Relaxed crystal structures

Ba4Cu (Cmce), relaxed in r2SCAN+rVV10:
{"group": "Cmce", "cell": {"a": 9.191, "b": 15.889, "c": 7.351}, "sites": [["Ba", "8e", 0.25, 0.0843, 0.25], ["Ba", "8f", 0, 0.1647, 0.7441], ["Cu", "4a", 0, 0, 0]]}

Ba4Cu (C2/m), relaxed in r2SCAN+rVV10:
{"group": "C2/m", "cell": {"a": 32.265, "b": 4.45, "c": 7.881, "beta": 108.6}, "sites": [["Cu", "4i", 0.247, 0, 0.933], ["Ba", "4i", 0.3257, 0, 0.2873], ["Ba", "4i", 0.1941, 0, 0.2266], ["Ba", "4i", 0.4361, 0, 0.7766], ["Ba", "4i", 0.0578, 0, 0.7266]]}
